Relaxed point defects in NbTa3Ni2 (Fmm2)

Each is one defect in a periodic cell, named by the atoms that it adds and removes. Nearby atoms may have rearranged, and its site needn't be the most stable one. Unless it was free, the lattice is the bulk crystal's, which may come from another functional.

One Ta vacancy (Nb8Ni16Ta23), relaxed in r2SCAN:
47
Lattice="-9.693 0 0 4.8465 0 8.7187 -4.8465 8.7961 0" pbc="T T T"
Ta -4.853 2.999 -0.001
Ta -9.693 5.637 0.003
Ta -4.846 5.817 0.013
Ta -12.108 7.45 0.011
Ta -7.285 7.418 0.01
Ta -7.401 1.524 0.081
Nb 0.019 0.086 1.43
Nb -7.261 4.36 1.415
Nb -2.455 4.428 1.371
Nb -9.669 8.783 1.362
Ni -6.032 2.195 2.175
Ni -3.614 2.202 2.162
Ni -1.172 2.244 2.18
Ni -10.897 6.587 2.167
Ni -8.485 6.581 2.16
Ni -6.059 6.613 2.174
Ni -3.632 6.622 2.183
Ta -7.269 0.038 2.954
Ta -2.422 0.007 2.972
Ta -9.68 4.347 2.964
Ta -4.829 4.418 2.967
Ta 0.011 1.425 4.347
Ta -7.271 2.971 4.326
Ta -9.685 7.39 4.341
Ta -4.831 1.407 4.373
Ta -2.429 2.986 4.371
Ta -7.271 5.784 4.355
Ta -2.426 5.795 4.356
Ta -4.844 7.411 4.381
Nb 2.435 0.01 5.737
Nb -4.844 4.413 5.728
Nb -0.006 4.395 5.727
Nb -2.448 0.018 5.752
Ni -6.042 2.247 6.534
Ni -8.485 6.613 6.542
Ni -1.215 6.609 6.542
Ni -3.665 2.247 6.576
Ni -1.226 2.186 6.577
Ni 1.21 2.198 6.559
Ni -6.061 6.599 6.562
Ni -3.64 6.593 6.566
Ta 0.001 0.003 7.341
Ta -7.313 4.42 7.311
Ta -2.395 4.412 7.345
Ta -4.853 0.005 7.353
Ta 2.52 1.5 8.702
Ni -4.903 3.007 8.657

One Nb vacancy (Nb7Ni16Ta24), relaxed in r2SCAN:
47
Lattice="-9.693 0 0 4.8465 0 8.7187 -4.8465 8.7961 0" pbc="T T T"
Ta -4.854 3.009 0.009
Ta -12.094 7.375 0.031
Ta -4.834 5.815 0.062
Nb -4.854 0.002 1.379
Ni -0.051 0.042 1.392
Nb -7.283 4.385 1.394
Nb -2.442 4.448 1.419
Ni -8.514 2.156 2.141
Ni -1.2 2.199 2.139
Ni -6.075 2.158 2.198
Ni -3.639 2.183 2.187
Ni -10.88 6.607 2.187
Ni -8.462 6.615 2.185
Ni -6.016 6.605 2.153
Ta -12.263 8.7 2.848
Ta -2.334 0.014 2.88
Ta -9.683 4.381 2.972
Ta -4.844 4.401 2.962
Ta -7.296 2.979 4.348
Ta -2.427 5.813 4.326
Ta -4.838 7.349 4.303
Ta -4.847 1.388 4.36
Ta -0.009 1.372 4.358
Ta -2.415 2.995 4.361
Ta -7.271 5.794 4.357
Ta -9.675 7.406 4.376
Nb -4.848 4.379 5.732
Nb -7.288 8.787 5.721
Nb -2.417 8.781 5.687
Nb 0.008 4.413 5.75
Ni -6.063 2.178 6.544
Ni -1.217 2.196 6.536
Ni 1.206 2.196 6.531
Ni -6.063 6.603 6.531
Ni -3.632 6.596 6.529
Ni -3.646 2.171 6.551
Ni -8.489 6.618 6.559
Ni -1.206 6.607 6.556
Ta -2.428 4.4 7.342
Ta -4.846 8.787 7.317
Ta -7.276 4.406 7.359
Ta -9.695 8.789 7.499
Ta -2.406 1.388 8.713
Ta 2.386 1.419 8.706
Ta -4.848 3.01 8.714
Ta -4.83 5.809 8.708
Ta -2.445 7.409 8.708

One Ni vacancy (Nb8Ni15Ta24), relaxed in r2SCAN:
47
Lattice="-9.693 0 0 4.8465 0 8.7187 -4.8465 8.7961 0" pbc="T T T"
Ta -7.266 1.423 0.049
Ta -9.697 2.975 0.049
Ta -9.693 5.779 0.006
Ta -4.841 5.807 0.005
Ta -12.116 7.415 0.006
Ta -7.275 7.387 0.005
Nb 0.016 0.077 1.412
Nb -7.286 4.321 1.412
Nb -2.445 4.422 1.374
Nb -9.671 8.772 1.374
Ni -6.021 2.195 2.182
Ni -3.635 2.199 2.183
Ni -1.249 2.203 2.182
Ni -10.905 6.597 2.194
Ni -8.48 6.579 2.182
Ni -6.058 6.597 2.166
Ni -3.636 6.615 2.182
Ta -7.267 0.048 2.953
Ta -9.696 4.35 2.953
Ta -4.829 4.423 2.979
Ta -7.287 8.771 2.979
Ta 0.001 1.425 4.306
Ta -7.271 2.973 4.306
Ta -4.831 1.396 4.381
Ta -2.439 3.002 4.381
Ta -7.269 5.78 4.359
Ta -2.429 5.805 4.361
Ta -9.687 7.389 4.361
Ta -4.848 7.414 4.359
Nb -2.431 0.001 5.747
Nb 2.426 0.005 5.721
Nb -4.839 4.397 5.747
Nb -0.003 4.393 5.721
Ni -6.058 2.216 6.539
Ni -1.212 2.182 6.539
Ni 1.212 2.199 6.526
Ni -8.482 6.599 6.543
Ni -6.058 6.597 6.542
Ni -3.634 6.595 6.543
Ni -1.212 6.597 6.544
Ni -3.635 2.199 6.552
Ta 0.009 -0.001 7.324
Ta -7.279 4.399 7.324
Ta -4.848 0.01 7.359
Ta -2.422 4.388 7.359
Ta 2.406 1.397 8.699
Ta 0.017 3.001 8.699
